Relaxed crystal structures

Mn3Co2Si3 (Pn-3m), relaxed in PBE:
{"group": "Pn-3m", "origin": 1, "cell": {"a": 5.582}, "sites": [["Mn", "2a", 0, 0, 0], ["Co", "4b", 0.25, 0.25, 0.25], ["Mn", "4c", 0.75, 0.75, 0.75], ["Si", "6d", 0, 0.5, 0.5]]}
